Relaxed structures: amorphous SiO2/HfO2 with an oxide layer of 50% P and 50% Sc

Each slab has the added oxide between SiO2 below and HfO2 above. Learned potentials melted, quenched and relaxed it. DFT then relaxed only its middle, for up to 12 steps.

A slab (Hf24O112P4Sc4Si24), relaxed in r2SCAN:
168
Lattice="10.5 0 0 0 10.5 0 0 0 29" pbc="T T F"
O 7.008 1.477 5.003
O 7.602 4.289 5.036
O 7.91 9.407 5.089
O 3.692 1.853 5.204
O 3.615 4.779 5.304
O 8.846 6.849 5.262
O 2.352 7.379 5.379
O 5.194 10.15 5.407
O 0.074 8.82 5.612
Si 6.789 10.482 5.648
O 2.514 9.981 5.706
Si 7.038 2.917 5.773
Si 9.007 8.393 5.815
Si 7.943 5.652 5.909
Si 3.836 0.393 5.957
Si 3.943 3.288 5.958
Si 2.973 6.073 6.127
Si 1.629 8.667 6.1
O 6.534 6.389 6.221
O 5.534 3.272 6.314
O 8.116 2.613 6.939
O 1.665 5.462 6.878
O 4.109 6.675 7.133
O 2.869 3.189 7.188
O 8.678 5.124 7.273
O 6.96 10.434 7.269
O 8.649 8.45 7.413
O 0.127 3.354 7.492
O 3.984 0.674 7.563
Si 5.672 6.67 7.552
Si 1.584 4.051 7.656
O 1.655 8.47 7.726
Si 9.042 3.619 7.787
O 6.181 8.06 8.248
Si 7.398 9.168 8.189
O 5.913 5.393 8.52
Si 3.678 0.843 9.168
O 1.887 4.421 9.158
Si 1.965 8.61 9.311
O 8.892 3.326 9.384
O 2.933 9.931 9.573
O 5.18 1.143 9.723
O 7.773 9.593 9.668
O 2.845 2.101 9.905
O 2.62 7.236 9.947
O 10.024 5.54 9.989
O 0.52 8.855 10.034
Si 6.064 5.242 10.144
Si 2.125 3.484 10.429
O 6 3.641 10.559
Si 9.82 3.984 10.564
O 7.39 6.077 10.601
Si 5.967 2.032 10.846
O 4.839 6.061 10.799
O 0.622 3.108 10.947
O 7.479 1.407 10.952
Si 8.927 6.045 11.119
Si 3.267 6.232 11.092
Si 7.752 10.3 11.118
O 2.78 4.665 11.371
Si 10.345 8.8 11.511
O 9.228 9.969 11.727
O 9.493 7.41 11.765
O 9.022 4.562 11.889
O 6.47 9.752 11.973
O 5.21 1.57 12.242
O 3.04 7.073 12.473
O 1.139 8.913 12.512
O 3.811 9.662 12.549
Si 5.237 10.474 12.789
Si 2.67 8.578 12.937
O 5.527 0.151 14.328
O 0.445 0.873 14.444
O 2.436 2.581 14.593
O 6.304 3.932 14.641
O 2.575 8.43 14.604
O 6.548 6.485 14.81
Sc 5.958 1.943 15.008
P 1.542 1.492 15.181
O 2.734 0.332 15.449
P 6.218 5.175 15.514
O 9.798 6.825 15.779
O 1.954 5.254 15.938
Sc 1.178 6.944 15.921
P 2.798 9.37 15.887
O 7.624 1.271 16.003
Sc 3.031 3.732 16.203
O 4.808 5.166 16.231
O 7.816 9.204 16.186
Sc 7.96 7.132 16.272
O 4.722 2.182 16.452
O 4.133 9.017 16.465
O 1.226 2.012 16.623
O 7.183 5.22 16.744
O 1.579 8.958 16.713
P 7.649 0.033 16.854
O 6.39 0.051 17.82
O 8.818 0.174 17.938
O 6.34 7.334 18.064
O 3.699 3.738 18.221
O 1.034 7.012 18.162
O 9.09 3.676 18.329
O 1.073 3.855 18.31
Hf 5.248 5.458 18.349
O 3.845 7.105 18.304
O 9.005 7.199 18.275
Hf 0.035 2.098 18.442
O 6.191 3.609 18.415
O 0.775 0.178 18.538
O 3.819 0.195 18.457
Hf 4.976 1.992 18.451
Hf 0.019 8.828 18.55
Hf 4.942 8.861 18.456
Hf 10.327 5.404 18.704
Hf 2.4 0.207 19.841
Hf 7.748 0.181 19.845
Hf 7.682 3.622 19.758
Hf 2.489 3.762 19.838
Hf 2.531 7.087 19.805
Hf 7.649 7.263 19.769
O 6.563 1.75 19.893
O 6.647 5.51 19.877
O 6.553 9.025 19.928
O 1.355 2.028 19.987
O 1.38 8.804 19.986
O 9.142 1.834 20.162
O 3.843 2.028 20.238
O 3.918 5.403 20.212
O 1.293 5.474 20.167
O 3.871 8.857 20.23
O 9.178 8.989 20.163
O 9.105 5.443 20.277
O 2.745 0.188 21.908
O 7.995 0.17 21.907
O 2.746 3.681 21.901
O 7.995 3.671 21.902
O 2.745 7.19 21.905
O 7.995 7.174 21.905
O 0.024 0.181 22.103
O 5.274 0.179 22.101
O 0.024 3.678 22.103
O 5.274 3.678 22.097
O 0.022 7.183 22.105
O 5.274 7.182 22.099
Hf 4.159 1.929 22.386
Hf 9.41 1.928 22.389
Hf 4.162 5.43 22.383
Hf 9.412 5.427 22.388
Hf 4.158 8.931 22.39
Hf 9.408 8.93 22.392
Hf 1.495 0.183 23.495
Hf 6.744 0.173 23.492
Hf 1.5 3.681 23.49
Hf 6.747 3.673 23.487
Hf 1.497 7.184 23.492
Hf 6.745 7.174 23.49
O 0.349 1.933 23.919
O 2.793 1.937 23.863
O 5.598 1.927 23.914
O 8.039 1.922 23.86
O 0.355 5.433 23.914
O 2.795 5.434 23.855
O 5.602 5.427 23.911
O 8.044 5.418 23.86
O 0.347 8.935 23.921
O 2.79 8.935 23.865
O 5.597 8.927 23.918
O 8.039 8.919 23.866

A slab (Hf24O112P4Sc4Si24), relaxed in r2SCAN:
168
Lattice="10.5 0 0 0 10.5 0 0 0 30" pbc="T T F"
O 0.666 5.363 5.411
O 9.705 2.914 5.493
O 2.442 7.147 5.78
O 10.183 0.298 5.92
O 4.953 0.424 5.851
O 7.594 1.298 5.931
O 0.193 8.203 6.017
O 2.316 9.972 6.017
Si 10.303 4.247 6.226
Si 0.956 6.766 6.234
Si 9.18 1.547 6.269
O 4.221 5.457 6.259
O 5.508 2.968 6.386
Si 6.073 1.426 6.533
O 6.653 5.391 6.524
O 4.506 8.368 6.479
Si 0.749 9.684 6.483
Si 3.874 9.891 6.554
O 9.153 5.271 6.685
Si 3.725 6.947 6.716
Si 5.353 4.503 6.903
O 0.578 3.699 7.547
Si 7.882 5.614 7.53
O 0.909 6.389 7.833
O 9.308 1.839 7.868
O 6.154 0.969 8.099
O 0.769 9.697 8.116
O 3.804 10.355 8.118
O 7.91 7.113 8.18
O 3.369 6.848 8.313
O 5.13 4.514 8.524
Si 10.492 2.656 8.643
O 7.689 4.542 8.751
O 1.204 1.643 9.021
Si 2.011 6.292 9.019
Si 4.909 0.551 9.068
Si 0.809 0.11 9.465
Si 6.309 4.735 9.616
O 2.129 4.807 9.665
O 4.135 1.794 9.82
Si 7.838 7.086 9.892
O 10.317 3.478 10.024
O 6.469 6.244 10.188
O 1.598 7.296 10.206
O 5.56 10.194 10.229
O 10.001 0.235 10.439
O 1.892 9.894 10.408
O 7.627 8.503 10.604
Si 1.232 3.947 10.73
O 9.149 6.397 10.691
O 6.201 3.761 10.852
O 3.936 8.412 10.98
Si 2.344 8.467 11.006
Si 3.518 1.919 11.326
O 2.066 2.679 11.304
Si 4.712 9.726 11.525
O 0.746 5.024 11.841
O 3.694 0.419 11.985
Si 9.613 0.386 12.037
Si 9.894 5.883 12.054
Si 7.332 8.972 12.158
O 4.325 2.854 12.343
O 8.1 10.38 12.267
Si 5.746 3.573 12.387
O 9.77 1.86 12.629
O 2.024 8.269 12.57
O 5.8 9.294 12.594
O 10.485 9.81 12.918
O 6.874 2.787 13.145
O 5.41 5.023 13.139
O 8.956 5.012 13.054
O 10.286 7.112 13.159
O 7.727 7.788 13.156
Si 0.691 8.477 13.403
Sc 8.653 3.01 13.739
Sc 8.401 6.549 14.384
P 5.526 5.189 14.696
O 7.019 5.245 15.014
O 1.071 8.568 14.99
O 4.774 6.431 15.129
O 4.91 3.929 15.341
O 3.613 9.053 15.275
O 8.195 1.91 15.425
P 2.266 8.891 15.964
O 8.495 7.682 16.06
O 9.553 3.842 16.174
P 8.835 2.533 16.635
Sc 4.642 7.84 16.592
O 2.362 2.261 16.817
O 6.464 9.13 16.8
O 1.925 10.127 16.761
O 2.488 7.656 16.866
Hf 3.977 3.54 17.082
P 7.419 7.985 17.082
O 10.075 1.712 17.177
O 6.424 6.797 17.227
Sc 0.906 3.494 17.282
O 2.48 4.844 17.364
O 7.943 2.557 17.888
O 4.357 1.929 18.25
Hf 2.506 0.794 18.362
O 4.956 4.57 18.378
O 8.173 8.026 18.458
O 0.289 4.933 18.683
O 4.177 7.2 18.688
O 4.218 10.008 18.677
Hf 2.277 6.362 18.847
O 0.623 7.52 18.822
O 7.768 0.065 18.92
O 7.806 5.283 18.919
O 0.623 10.383 18.905
Hf 5.913 0.94 19.08
Hf 9.515 1.091 19.133
O 1.338 2.431 19.17
Hf 5.884 6.065 19.16
Hf 9.453 6.424 19.259
O 6.422 2.402 20.184
O 9.417 2.665 20.329
O 6.087 7.877 20.275
Hf 4.181 8.869 20.336
Hf 7.676 3.843 20.412
Hf 0.691 3.868 20.415
Hf 0.78 9.006 20.364
Hf 7.742 9.073 20.393
O 2.23 5.163 20.529
O 2.467 7.817 20.456
O 9.394 7.865 20.664
O 2.531 10.369 20.665
O 5.898 10.335 20.78
O 9.479 10.392 20.837
O 6.158 5.154 20.895
O 9.532 5.167 20.878
O 0.736 3.971 22.489
O 4.239 3.968 22.485
O 7.737 3.972 22.484
O 0.744 9.222 22.471
O 4.239 9.22 22.482
O 7.738 9.222 22.475
O 4.243 1.247 22.681
O 7.74 1.25 22.675
O 0.742 1.251 22.668
O 0.744 6.496 22.674
O 4.241 6.496 22.674
O 7.742 6.5 22.672
Hf 2.491 0.133 22.96
Hf 5.992 0.134 22.965
Hf 9.491 0.137 22.954
Hf 2.492 5.381 22.968
Hf 5.991 5.382 22.963
Hf 9.49 5.384 22.969
Hf 0.74 2.716 24.069
Hf 4.242 2.719 24.07
Hf 7.741 2.721 24.068
Hf 0.744 7.973 24.057
Hf 4.243 7.967 24.065
Hf 7.742 7.972 24.06
O 2.491 4.013 24.444
O 5.989 4.013 24.439
O 9.484 4.017 24.446
O 2.486 9.265 24.435
O 5.995 9.262 24.437
O 9.492 9.267 24.425
O 2.487 1.57 24.488
O 5.994 1.571 24.496
O 9.493 1.573 24.485
O 2.494 6.822 24.49
O 5.992 6.821 24.488
O 9.493 6.827 24.488

A slab (Hf24O112P4Sc4Si24), relaxed in r2SCAN:
168
Lattice="10.5 0 0 0 10.5 0 0 0 30" pbc="T T F"
O 9.567 7.525 5.346
O 6.724 8.22 5.325
O 1.742 6.793 5.802
O 4.538 7.1 5.846
Si 8.147 7.855 6.114
Si 0.199 6.823 6.324
Si 5.357 8.448 6.263
O 7.968 3.675 6.495
O 10.166 5.298 6.574
Si 3.17 6.574 6.574
O 4.016 9.436 6.605
O 6.979 1.038 6.787
O 5.403 3.307 6.775
O 3.407 5.007 6.826
O 8.493 9.266 6.896
O 7.877 6.436 6.959
Si 6.842 2.643 7.123
Si 8.683 5.002 7.18
O 6.141 8.973 7.62
Si 7.304 10.127 7.608
Si 4.506 4.257 7.742
O 0.11 7.643 7.726
O 3.148 7.397 7.979
Si 3.329 9.028 8.054
O 1.824 9.548 8.303
O 6.963 2.756 8.733
O 5.345 5.358 8.655
O 3.683 3.305 8.753
O 8.854 4.557 8.754
Si 0.592 8.653 8.89
O 7.638 0.006 9.134
O 9.391 1.949 9.38
O 4.172 9.455 9.37
O 10.077 9.801 9.374
Si 8.337 3.214 9.518
Si 9.044 0.415 9.865
O 0.787 7.741 10.233
Si 3.997 2.929 10.261
Si 5.185 5.462 10.274
O 4.449 1.404 10.37
O 6.413 6.41 10.722
Si 4.139 10.355 10.712
O 5.223 3.898 10.779
O 3.716 5.931 10.851
O 2.616 3.459 10.954
O 8.085 3.509 11.056
O 9.036 6.824 11.39
O 2.66 10.315 11.364
O 8.917 0.309 11.504
Si 0.223 6.988 11.569
Si 2.645 4.942 11.652
O 1.159 5.595 11.665
O 5.218 9.895 11.832
Si 7.482 6.844 11.856
O 0.708 1.071 12.571
O 6.901 8.148 12.648
Si 2.225 0.57 12.731
Si 9.668 0.704 12.899
Sc 7.509 3.319 12.858
O 3.239 1.804 12.988
O 7.252 5.612 12.954
O 0.401 7.706 12.968
O 3.359 4.509 13.085
Si 5.742 9.168 13.176
O 5.645 2.928 13.261
O 9.008 2.051 13.529
Si 4.087 3.086 13.494
O 4.5 8.547 14.026
O 2.304 10.045 13.951
O 9.624 10.046 14.104
O 6.435 10.276 14.211
O 8.456 4.363 14.51
P 7.701 5.708 14.499
O 8.521 6.933 14.705
Sc 10.469 7.79 14.891
Si 3.189 9.078 14.903
O 3.912 3.003 15.137
Sc 10.041 3.079 15.216
O 1.483 3.737 15.268
O 6.388 5.623 15.253
O 2.184 7.892 15.345
Si 9.614 0.058 15.709
P 6.63 0.089 15.752
O 0.077 1.304 15.847
O 8.072 0.662 15.874
P 2.808 3.691 15.959
O 0.303 6.354 16.136
O 3.597 9.922 16.198
O 5.68 1.139 16.257
O 3.358 5.098 16.295
O 6.606 9.279 16.52
O 9.977 9.249 16.608
O 9.345 3.62 16.904
Hf 1.988 6.626 17.014
Hf 5.563 5.603 17.149
O 2.829 2.853 17.259
Sc 3.901 0.892 17.381
O 6.955 4.045 17.596
O 3.935 7.322 17.611
O 6.656 6.953 17.774
P 8.408 3.853 18.071
O 1.441 7.936 18.533
Hf 6.795 8.818 18.537
O 2.266 10.426 18.584
O 8.846 5.161 18.741
O 1.776 5.316 18.659
O 5.064 10.192 18.654
O 8.411 10.316 18.708
O 4.696 4.893 18.846
Hf 10.094 9.011 18.929
O 8.672 2.686 19.045
Hf 3.499 8.69 19.015
O 8.469 7.879 19.219
Hf 2.923 3.736 19.258
O 3.868 1.933 19.485
O 5.439 7.988 19.814
O 1.398 2.704 19.977
Hf 1.809 0.862 20.284
Hf 8.326 1.111 20.267
Hf 4.993 6.142 20.427
Hf 8.744 6.204 20.404
Hf 1.43 6.384 20.393
O 10.426 10.465 20.447
Hf 5.231 0.794 20.454
O 6.645 2.112 20.466
O 3.183 7.374 20.514
O 10.409 7.665 20.532
O 6.868 5.447 20.85
O 6.911 10.094 20.823
O 3.272 4.844 20.93
O 10.371 5.095 20.941
O 3.417 10.169 20.92
O 1.602 0.9 22.533
O 5.114 0.901 22.53
O 8.607 0.907 22.53
O 1.61 6.149 22.525
O 5.106 6.152 22.528
O 8.606 6.155 22.525
O 1.608 3.62 22.721
O 5.107 3.622 22.718
O 8.607 3.627 22.725
O 1.605 8.872 22.723
O 5.106 8.874 22.727
O 8.606 8.877 22.721
Hf 3.357 4.738 23.008
Hf 6.856 4.741 23.008
Hf 10.358 4.739 23.008
Hf 3.356 9.986 23.013
Hf 6.856 9.992 23.015
Hf 10.356 9.992 23.014
Hf 1.606 2.153 24.116
Hf 5.108 2.155 24.112
Hf 8.607 2.154 24.117
Hf 1.605 7.4 24.111
Hf 5.105 7.401 24.114
Hf 8.605 7.405 24.11
O 3.359 0.858 24.483
O 6.861 0.86 24.49
O 10.354 0.859 24.491
O 3.357 3.3 24.538
O 6.854 3.303 24.537
O 10.358 3.302 24.54
O 3.357 6.106 24.483
O 6.855 6.109 24.482
O 10.358 6.108 24.479
O 3.353 8.548 24.541
O 10.354 8.55 24.538
O 6.856 8.55 24.54

A slab (Hf24O112P4Sc4Si24), relaxed in r2SCAN:
168
Lattice="10.5 0 0 0 10.5 0 0 0 30" pbc="T T F"
O 8.241 4.316 5.384
O 5.349 4.508 5.517
O 0.232 5.026 5.503
O 10.277 2.437 5.906
O 2.716 5.594 5.917
O 0.695 7.567 5.974
Si 9.689 3.949 6.09
Si 6.854 4.629 6.199
O 0.072 10.287 6.152
O 8.18 1.117 6.346
Si 1.188 6.043 6.321
O 2.595 9.152 6.333
Si 3.985 4.705 6.442
O 5.634 1.477 6.566
Si 0.996 9.025 6.64
Si 9.772 1.103 6.704
O 3.477 3.138 6.681
O 6.851 6.189 6.709
O 5.046 8.304 7.145
Si 7.044 1.832 7.261
Si 4.295 1.884 7.378
O 6.988 3.467 7.35
Si 3.743 9.258 7.482
Si 5.669 6.847 7.648
O 3.729 0.395 7.695
O 9.613 4.097 7.717
O 4.532 5.652 7.693
O 0.929 5.877 7.932
O 0.747 9.041 8.251
O 9.845 1.242 8.355
O 7.288 1.22 8.757
O 4.702 2.615 8.762
Si 10.188 5.199 8.755
O 3.22 8.6 8.875
O 8.946 6.193 9.04
O 6.398 7.083 9.073
Si 1.71 8.574 9.46
Si 8.74 1.359 9.556
Si 7.778 6.882 9.865
O 0.09 4.676 10.222
O 1.436 7.122 10.159
O 8.314 8.332 10.261
O 8.931 2.726 10.421
Si 4.667 2.903 10.361
O 8.93 0.236 10.698
O 1.573 9.639 10.66
O 3.162 3.348 10.75
O 5.682 4.097 10.752
O 5.136 1.58 11.18
O 7.457 5.989 11.151
Si 9.95 3.625 11.312
Si 8.148 9.49 11.347
O 4.042 9.711 11.614
O 6.613 9.908 11.558
Si 1.423 6.716 11.723
O 0.799 2.915 11.849
Si 6.165 5.244 11.791
Si 5.276 0.191 11.958
Si 2.478 9.552 11.997
Si 2.266 3.617 12.083
O 5.023 6.314 12.137
O 2.083 5.308 12.179
O 10.483 6.989 12.355
O 2.389 7.895 12.441
O 9.258 4.271 12.614
O 8.745 8.946 12.756
O 1.967 0.057 13.065
O 6.753 4.642 13.173
O 2.894 2.929 13.362
Si 9.505 7.687 13.438
Sc 3.957 7.024 13.527
O 5.332 0.435 13.582
Si 8.254 4.873 13.764
O 8.552 6.496 13.952
Sc 2.029 1.447 14.418
O 4.287 8.781 14.366
O 10.429 8.337 14.645
P 4.739 10.171 14.839
O 3.701 5.649 14.905
O 0.935 3.169 15.245
O 8.312 4.187 15.207
O 0.489 0.266 15.324
O 3.603 0.523 15.372
O 5.395 3.875 15.636
P 10.272 9.507 15.707
O 5.867 9.965 15.833
O 8.772 9.685 15.902
P 4.242 4.753 16.001
O 3.002 3.84 16.474
Sc 7.217 3.423 16.639
P 1.414 3.684 16.552
Sc 7.406 0.288 16.86
O 0.371 8.959 17.032
O 6.053 1.813 17.126
O 0.783 4.961 17.123
O 4.63 5.602 17.206
O 8.653 1.92 17.259
O 1.243 2.606 17.659
O 6.66 3.971 18.607
Hf 10.094 1.949 18.66
O 6.771 10.257 18.708
O 9.164 7.102 18.815
O 9.476 0.03 18.926
O 4.143 0.155 18.95
Hf 5.298 1.912 18.903
O 9.352 3.794 18.922
O 1.218 7.112 18.936
O 6.452 7.189 18.908
O 4.095 3.567 19.003
Hf 10.466 5.514 18.974
O 3.983 7.3 18.996
Hf 10.44 8.707 18.981
Hf 5.23 5.484 19.147
Hf 5.331 8.868 19.341
O 1.517 1.812 20.058
O 1.434 5.018 20.233
O 1.499 9.184 20.199
O 6.752 1.892 20.298
Hf 7.974 0.103 20.386
Hf 2.75 0.231 20.431
Hf 2.698 3.493 20.423
Hf 7.866 3.712 20.355
Hf 7.834 7.115 20.422
Hf 2.623 7.174 20.358
O 9.216 1.901 20.735
O 6.681 5.375 20.699
O 3.918 5.441 20.821
O 9.242 5.458 20.832
O 9.239 8.826 20.812
O 6.688 8.912 20.815
O 4.005 1.872 20.931
O 3.954 8.908 20.911
O 2.828 0.144 22.512
O 8.078 0.146 22.515
O 2.83 3.65 22.514
O 8.079 3.644 22.514
O 2.829 7.145 22.513
O 8.079 7.147 22.513
O 0.105 0.144 22.71
O 5.359 0.146 22.71
O 0.109 3.645 22.71
O 5.358 3.645 22.712
O 0.107 7.141 22.71
O 5.358 7.147 22.709
Hf 4.246 1.895 22.994
Hf 9.494 1.895 22.996
Hf 4.244 5.396 22.997
Hf 9.494 5.393 22.997
Hf 4.244 8.896 22.996
Hf 9.493 8.892 22.996
Hf 1.58 0.143 24.097
Hf 6.832 0.145 24.101
Hf 1.582 3.644 24.1
Hf 6.831 3.645 24.101
Hf 1.581 7.142 24.1
Hf 6.83 7.145 24.099
O 0.437 1.895 24.523
O 2.878 1.896 24.465
O 5.686 1.895 24.525
O 8.129 1.898 24.472
O 0.435 5.393 24.526
O 2.878 5.398 24.472
O 5.684 5.396 24.524
O 8.126 5.396 24.468
O 0.437 8.893 24.52
O 2.879 8.895 24.471
O 5.687 8.897 24.523
O 8.129 8.895 24.472

A slab (Hf24O112P4Sc4Si24), relaxed in r2SCAN:
168
Lattice="10.5 0 0 0 10.5 0 0 0 30" pbc="T T F"
O 6.974 1.133 5.396
O 1.548 0.157 5.62
O 4.211 0.313 5.577
O 9.504 0.503 5.586
O 8.792 3.213 5.586
Si 8.408 1.641 5.985
O 10.424 8.464 6.114
Si 5.689 0.572 6.247
O 9.564 5.928 6.234
Si 2.854 0.858 6.292
Si 0.152 10.073 6.28
O 3.076 2.492 6.367
Si 8.686 4.574 6.531
O 7.142 5.053 6.513
O 6.045 9.573 6.741
Si 9.586 7.378 7.011
O 4.683 4.481 7.13
O 8.088 7.968 7.11
O 5.433 1.809 7.283
Si 4.251 2.934 7.429
O 8.391 1.663 7.62
Si 5.97 5.375 7.577
O 5.741 6.997 7.656
Si 6.633 8.383 7.654
O 2.651 0.529 7.903
O 0.215 10.229 7.915
O 0.504 2.255 7.958
O 9.149 4.119 8.025
Si 9.465 2.589 8.421
Si 1.196 0.878 8.537
O 10.138 7.206 8.545
O 2.301 7.305 8.935
O 3.826 2.789 8.969
O 6.43 4.784 9.012
O 6.766 9.087 9.096
Si 0.801 6.893 9.581
O 1.682 1.252 10.034
O 9.371 2.251 9.976
O 0.577 5.401 10.164
Si 2.925 2.327 10.273
Si 2.779 7.647 10.486
Si 6.668 4.428 10.56
Si 6.901 9.598 10.605
O 5.938 3.038 10.845
O 3.59 6.273 10.826
O 2.303 3.658 10.899
O 1.192 7.786 10.936
O 8.484 9.84 10.864
O 6.128 0.468 10.981
O 8.17 4.224 11.115
O 3.661 8.816 11.196
O 3.856 1.619 11.396
Si 9.158 2.979 11.403
O 6.061 5.657 11.42
Si 1.134 4.594 11.485
O 6.234 8.476 11.594
Si 5.443 1.758 11.691
O 10.481 3.589 12.044
Si 4.564 5.755 11.999
Si 8.936 0.054 12.243
O 8.624 1.719 12.312
Si 4.808 8.534 12.319
O 4.156 4.403 12.732
O 1.542 5.569 12.698
O 10.423 10.304 12.713
O 4.494 7.068 13.071
O 5.742 1.998 13.288
O 7.845 10.18 13.382
O 4.793 9.681 13.485
Sc 2.182 6.371 14.312
O 1.972 8.507 14.33
O 8.076 3.229 14.395
Sc 4.73 3.553 14.366
Hf 7.652 1.25 14.561
O 6.239 5.113 14.613
Sc 0.237 9.806 14.563
O 8.867 5.754 14.791
O 9.767 8.029 14.755
Si 7.748 4.627 15.032
P 5.183 9.644 15.008
O 1.531 0.779 15.247
O 3.552 5.076 15.23
O 5.797 8.285 15.299
O 6.055 0.287 15.419
O 9.182 0.373 15.622
P 9.686 6.815 15.627
O 0.622 6.169 15.778
Hf 5.054 6.425 15.764
Si 2.589 8.776 15.814
O 3.856 9.84 15.762
O 1.431 3.181 15.935
O 3.29 7.351 16.105
O 5.46 3.054 16.338
P 1.669 1.742 16.412
O 7.588 4.428 16.683
O 7.638 1.945 16.818
O 1.372 9.021 16.802
O 8.994 7.036 16.945
O 3.088 1.687 17.013
P 6.777 3.169 17.123
Sc 1.521 4.743 17.156
O 0.624 1.445 17.538
O 5.424 6.389 17.6
Hf 9.301 0.66 17.65
O -0.001 4.479 18.241
O 3.123 4.23 18.346
O 9.823 9.359 18.277
O 6.348 3.373 18.571
O 6.561 8.752 18.613
O 3.288 9.203 18.57
Hf 4.087 2.459 18.662
Hf 1.26 8.376 18.803
Hf 8.489 7.886 18.894
Hf 4.717 7.763 18.957
O 2.632 6.802 19.068
O 8.076 0.835 19.185
O 5.098 0.864 19.459
O 7.924 6.061 19.466
O 10.359 7.037 19.51
O 2.669 1.712 19.713
Hf 9.967 5.065 20.023
Hf 6.731 10.253 20.084
Hf 6.575 4.807 20.178
Hf 3.132 5.162 20.163
O 5.005 6.259 20.248
Hf 3.266 10.42 20.199
O 4.702 3.725 20.506
O 1.533 9.297 20.502
O 8.349 3.885 20.642
O 1.325 4.376 20.62
O 8.197 8.875 20.611
O 4.877 9.056 20.642
O 3.098 5.079 22.269
O 6.609 5.077 22.272
O 10.106 5.079 22.272
O 3.102 10.326 22.264
O 6.61 10.327 22.266
O 10.104 10.327 22.265
O 3.1 2.55 22.464
O 6.606 2.549 22.461
O 10.102 2.551 22.466
O 3.104 7.799 22.464
O 6.602 7.797 22.46
O 10.101 7.798 22.465
Hf 4.853 3.663 22.748
Hf 1.352 8.913 22.746
Hf 4.854 8.914 22.749
Hf 8.353 8.915 22.747
Hf 1.352 3.666 22.755
Hf 8.354 3.667 22.753
Hf 3.101 1.075 23.851
Hf 6.605 1.078 23.851
Hf 10.102 1.075 23.852
Hf 3.101 6.327 23.856
Hf 6.603 6.33 23.855
Hf 10.102 6.328 23.858
O 1.354 5.031 24.232
O 4.849 5.032 24.22
O 8.357 5.033 24.23
O 1.355 10.278 24.221
O 4.854 10.282 24.219
O 8.356 10.281 24.222
O 1.351 2.221 24.282
O 4.853 2.223 24.273
O 8.352 2.225 24.28
O 1.351 7.475 24.279
O 4.854 7.475 24.282
O 8.349 7.476 24.279
